Relaxed structures: F-43m ZnSe(110) on Fm-3m ThO2(110)

3 cells of ZnSe(110) on 3 of ThO2(110), with [1-1-2] along [1-1-2]; the film is strained by −1.0% and −1.0% in the plane and +0.8% along its normal. The learned potential PET-MAD placed the film on the substrate, for up to three pairs of terminations. DFT then relaxed up to 6 Å on each side of the interface, with the rest of the substrate held and the rest of the film rigid, and the same atoms of each slab alone.

The interface (60 O, 30 Se, 30 Th and 30 Zn atoms), relaxed in r2SCAN+rVV10:
150
Lattice="3.9524 5.5896 0 -7.9049 5.5896 0 0 0 53.76" pbc="T T F"
O 0 1.472 7.358
O -3.952 4.104 7.361
O 0 4.104 7.361
O -3.952 7.061 7.358
O 0 7.061 7.358
O -3.952 9.694 7.361
Th -1.971 2.789 7.464
Th -5.923 8.378 7.464
Th -1.971 8.378 7.464
Th -3.951 5.585 9.135
Th 0.002 5.585 9.135
Th -3.951 11.175 9.135
O -1.974 1.411 9.259
O -1.976 4.168 9.261
O 1.977 4.168 9.261
O -5.926 7 9.259
O -1.974 7 9.259
O -1.976 9.758 9.261
O -0.001 1.395 11.234
O -3.953 4.188 11.233
O -0.001 4.188 11.233
O -3.954 6.985 11.234
O -0.001 6.985 11.234
O -3.953 9.777 11.233
Th -1.974 2.793 11.253
Th -5.927 8.383 11.253
Th -1.974 8.383 11.253
Th 0 0 13.204
O -1.976 1.397 13.204
O -5.929 4.192 13.204
O -1.976 4.192 13.204
O 1.976 4.192 13.204
Th -3.952 5.59 13.204
Th 0 5.59 13.204
O -5.929 6.987 13.204
O -1.976 6.987 13.204
O 0 1.397 15.18
Th -1.976 2.795 15.18
Th 1.976 2.795 15.18
O -3.952 4.192 15.18
O 0 4.192 15.18
O -3.952 6.987 15.18
O 0 6.987 15.18
Th -1.976 8.384 15.18
O -3.952 9.782 15.18
Th 0 0 17.156
O -1.976 1.397 17.156
O -5.929 4.192 17.156
O -1.976 4.192 17.156
O 1.976 4.192 17.156
Th -3.952 5.59 17.156
Th 0 5.59 17.156
O -5.929 6.987 17.156
O -1.976 6.987 17.156
O 0 1.397 19.132
Th -1.976 2.795 19.132
Th 1.976 2.795 19.132
O -3.952 4.192 19.132
O 0 4.192 19.132
O -3.952 6.987 19.132
O 0 6.987 19.132
Th -1.976 8.384 19.132
O -3.952 9.782 19.132
O -1.974 1.407 21.091
O -5.924 4.201 21.082
O -1.974 4.189 21.125
O 1.977 4.205 21.102
Th -3.96 5.593 21.072
Th 0.019 5.597 21.092
Th 3.95 5.589 21.086
O -5.956 6.993 21.119
O -1.941 6.981 21.118
O -3.962 4.213 23.045
O -3.948 6.973 23.043
O -0.097 1.386 23.15
Th -1.975 2.85 23.13
Th 1.981 2.817 23.149
O -0.011 4.208 23.082
Th -1.962 8.37 23.14
O -3.92 9.768 23.05
O 0.118 6.974 23.155
O -2.017 4.248 24.929
O 1.999 4.359 24.897
Th -7.827 5.559 24.936
Th -3.961 5.596 24.878
O -5.893 6.913 24.906
O -1.975 6.861 24.896
O -5.91 4.265 24.952
Th -0.026 5.564 24.984
O 1.951 6.963 25.587
Zn -1.573 1.96 27.35
Se -2.022 8.043 27.745
Se -0.746 4.258 27.818
Se -7.397 6.165 27.923
Zn -2.386 5.831 28.478
Zn -3.753 9.473 28.453
Se 1.225 7.094 29.678
Zn 0.482 4.785 29.842
Zn -0.804 8.394 29.831
Se -4.142 5.186 29.939
Zn -6.13 6.605 29.922
Se -5.466 8.92 29.978
Zn -1.55 1.946 31.798
Se -0.805 4.282 31.875
Zn -2.791 5.674 31.931
Se -7.436 6.15 31.92
Se -2.106 8.008 31.883
Zn -4.1 9.397 31.941
Zn 0.483 4.743 33.902
Se -4.112 5.214 33.902
Zn -6.105 6.606 33.902
Se 1.157 7.077 33.902
Zn -0.835 8.469 33.902
Se -5.43 8.941 33.902
Zn -1.493 1.948 35.913
Se -0.819 4.283 35.914
Zn -2.811 5.675 35.913
Se -7.406 6.146 35.914
Se -2.136 8.009 35.914
Zn -4.128 9.401 35.913
Zn 0.483 4.743 37.925
Se -4.112 5.214 37.925
Zn -6.105 6.606 37.925
Se 1.157 7.077 37.925
Zn -0.835 8.469 37.925
Se -5.43 8.941 37.925
Zn -1.493 1.948 39.937
Se -0.819 4.283 39.937
Zn -2.811 5.675 39.937
Se -7.406 6.146 39.937
Se -2.136 8.009 39.937
Zn -4.128 9.401 39.937
Zn 0.495 4.747 41.919
Zn -6.092 6.61 41.919
Zn -0.822 8.473 41.919
Se -4.094 5.22 41.965
Se 1.176 7.083 41.965
Se -5.412 8.946 41.965
Se -0.822 4.279 43.926
Se -7.409 6.142 43.926
Se -2.139 8.005 43.926
Zn -1.507 1.941 44.039
Zn -2.824 5.667 44.039
Zn -4.142 9.393 44.039
Zn 0.873 4.878 45.489
Zn -5.714 6.741 45.489
Zn -0.444 8.604 45.489
Se -3.986 5.255 46.13
Se 1.283 7.118 46.13
Se -5.304 8.982 46.13

The strained slab of F-43m ZnSe(110) alone (30 Se and 30 Zn atoms), relaxed in r2SCAN+rVV10:
60
Lattice="3.9524 5.5896 0 -7.9049 5.5896 0 0 0 32" pbc="T T F"
Se -0.554 4.587 6.789
Se -7.141 6.45 6.789
Se -1.871 8.313 6.789
Zn -0.964 2.346 7.43
Zn -2.282 6.073 7.43
Zn -3.599 9.799 7.43
Zn 0.609 4.998 8.88
Zn -5.979 6.862 8.88
Zn -0.709 8.725 8.88
Se -3.976 5.473 8.994
Se 1.293 7.337 8.994
Se -5.294 9.2 8.994
Zn -1.341 2.215 10.999
Se -0.661 4.552 10.955
Zn -2.659 5.941 10.999
Se -7.248 6.415 10.955
Se -1.978 8.278 10.955
Zn -3.976 9.668 10.999
Zn 0.622 5.006 12.982
Se -3.973 5.477 12.983
Zn -5.965 6.869 12.982
Se 1.297 7.341 12.983
Zn -0.695 8.732 12.982
Se -5.29 9.204 12.983
Zn -1.354 2.211 14.994
Se -0.679 4.546 14.995
Zn -2.671 5.938 14.994
Se -7.267 6.409 14.995
Se -1.997 8.272 14.995
Zn -3.989 9.664 14.994
Zn 0.622 5.006 17.006
Se -3.973 5.477 17.006
Zn -5.965 6.869 17.006
Se 1.297 7.341 17.006
Zn -0.695 8.732 17.006
Se -5.29 9.204 17.006
Zn -1.354 2.211 19.017
Se -0.679 4.546 19.018
Zn -2.671 5.938 19.017
Se -7.267 6.409 19.018
Se -1.997 8.272 19.018
Zn -3.989 9.664 19.017
Zn 0.635 5.01 21
Se -3.955 5.483 21.046
Zn -5.953 6.873 21
Se 1.315 7.346 21.046
Zn -0.683 8.736 21
Se -5.272 9.209 21.046
Se -0.682 4.542 23.007
Se -7.27 6.405 23.007
Se -2 8.268 23.007
Zn -1.367 2.204 23.12
Zn -2.685 5.93 23.12
Zn -4.002 9.657 23.12
Zn -4.257 3.278 24.57
Zn 1.013 5.141 24.57
Zn -5.575 7.004 24.57
Se -2.529 1.792 25.211
Se -3.847 5.518 25.211
Se -5.164 9.245 25.211
